Relaxed crystal structures

NdRu2B2 (Fddd), relaxed in PBE:
{"group": "Fddd", "origin": 2, "cell": {"a": 6.539, "b": 9.147, "c": 9.99}, "sites": [["Nd", "8a", 0.125, 0.125, 0.125], ["Ru", "16g", 0.125, 0.125, 0.4884], ["B", "16f", 0.125, 0.4424, 0.125]]}

NdB4 (P4/mbm), relaxed in PBE:
{"group": "P4/mbm", "cell": {"a": 7.237, "c": 4.121}, "sites": [["Nd", "4g", 0.3173, 0.8173, 0], ["B", "4e", 0, 0, 0.2049], ["B", "4h", 0.088, 0.588, 0.5], ["B", "8j", 0.1742, 0.0388, 0.5]]}

NdOs2B2 (Fddd), relaxed in PBE:
{"group": "Fddd", "origin": 2, "cell": {"a": 6.637, "b": 9.15, "c": 10.031}, "sites": [["Nd", "8a", 0.125, 0.125, 0.125], ["Os", "16g", 0.125, 0.125, 0.4884], ["B", "16f", 0.125, 0.4393, 0.125]]}

NdOs2Si2 (I4/mmm), relaxed in PBE:
{"group": "I4/mmm", "cell": {"a": 4.198, "c": 9.951}, "sites": [["Nd", "2a", 0, 0, 0], ["Os", "4d", 0, 0.5, 0.25], ["Si", "4e", 0, 0, 0.3687]]}

NdReB2 (Pnma), relaxed in PBE:
{"group": "Pnma", "cell": {"a": 6.063, "b": 5.425, "c": 6.589}, "sites": [["Nd", "4c", 0.011, 0.25, 0.657], ["Re", "4c", 0.1792, 0.25, 0.1862], ["B", "8d", 0.3742, 0.0779, 0.4601]]}

Nd3Re2B10 (P2/m), relaxed in PBE:
{"group": "P2/m", "cell": {"a": 6.012, "b": 3.752, "c": 7.867, "beta": 102.05}, "sites": [["Nd", "1a", 0, 0, 0], ["Nd", "2m", 0.5628, 0, 0.2538], ["Re", "2m", 0.104, 0, 0.3777], ["B", "2n", 0.3419, 0.5, -0.0001], ["B", "2n", 0.8961, 0.5, 0.2122], ["B", "2n", 0.2064, 0.5, 0.2234], ["B", "2n", 0.8668, 0.5, 0.429], ["B", "2n", 0.351, 0.5, 0.4521]]}

NdIr2B2 (Fddd), relaxed in PBE:
{"group": "Fddd", "origin": 2, "cell": {"a": 6.101, "b": 9.405, "c": 10.586}, "sites": [["Nd", "8a", 0.125, 0.125, 0.125], ["Ir", "16g", 0.125, 0.125, 0.4946], ["B", "16f", 0.125, 0.4454, 0.125]]}

NdRe2B2 (Fddd), relaxed in PBE:
{"group": "Fddd", "origin": 2, "cell": {"a": 6.979, "b": 9.276, "c": 9.615}, "sites": [["Nd", "8a", 0.125, 0.125, 0.125], ["Re", "16g", 0.125, 0.125, 0.492], ["B", "16f", 0.125, 0.4231, 0.125]]}

Nd2RuOs3B4 (C2), relaxed in PBE:
{"group": "C2", "cell": {"a": 6.616, "b": 10.019, "c": 5.651, "beta": 125.94}, "sites": [["Nd", "2a", 0, 0, 0], ["Nd", "2b", 0, 0.7535, 0.5], ["Ru", "2a", 0, 0.3641, 0], ["Os", "2a", 0, 0.6371, 0], ["Os", "2b", 0, 0.1152, 0.5], ["Os", "2b", 0, 0.3887, 0.5], ["B", "4c", 0.315, 0.0026, 0.6276], ["B", "4c", 0.3142, 0.7519, 0.1323]]}

Nd2FeOs3B4 (C2), relaxed in PBE:
{"group": "C2", "cell": {"a": 6.49, "b": 9.98, "c": 5.544, "beta": 125.13}, "sites": [["Nd", "2a", 0, 0, 0], ["Nd", "2b", 0, 0.755, 0.5], ["Fe", "2a", 0, 0.3677, 0], ["Os", "2a", 0, 0.636, 0], ["Os", "2b", 0, 0.1137, 0.5], ["Os", "2b", 0, 0.3854, 0.5], ["B", "4c", 0.3163, 0.9986, 0.6357], ["B", "4c", 0.3227, 0.7517, 0.1274]]}

Nd2FeOs3B4 (C2), no spin, relaxed in PBE:
{"group": "C2", "cell": {"a": 6.492, "b": 9.975, "c": 5.544, "beta": 125.14}, "sites": [["Nd", "2a", 0, 0, 0], ["Nd", "2b", 0, 0.7551, 0.5], ["Fe", "2a", 0, 0.3676, 0], ["Os", "2a", 0, 0.636, 0], ["Os", "2b", 0, 0.1136, 0.5], ["Os", "2b", 0, 0.3853, 0.5], ["B", "4c", 0.3162, 0.9984, 0.6358], ["B", "4c", 0.3226, 0.7517, 0.1269]]}
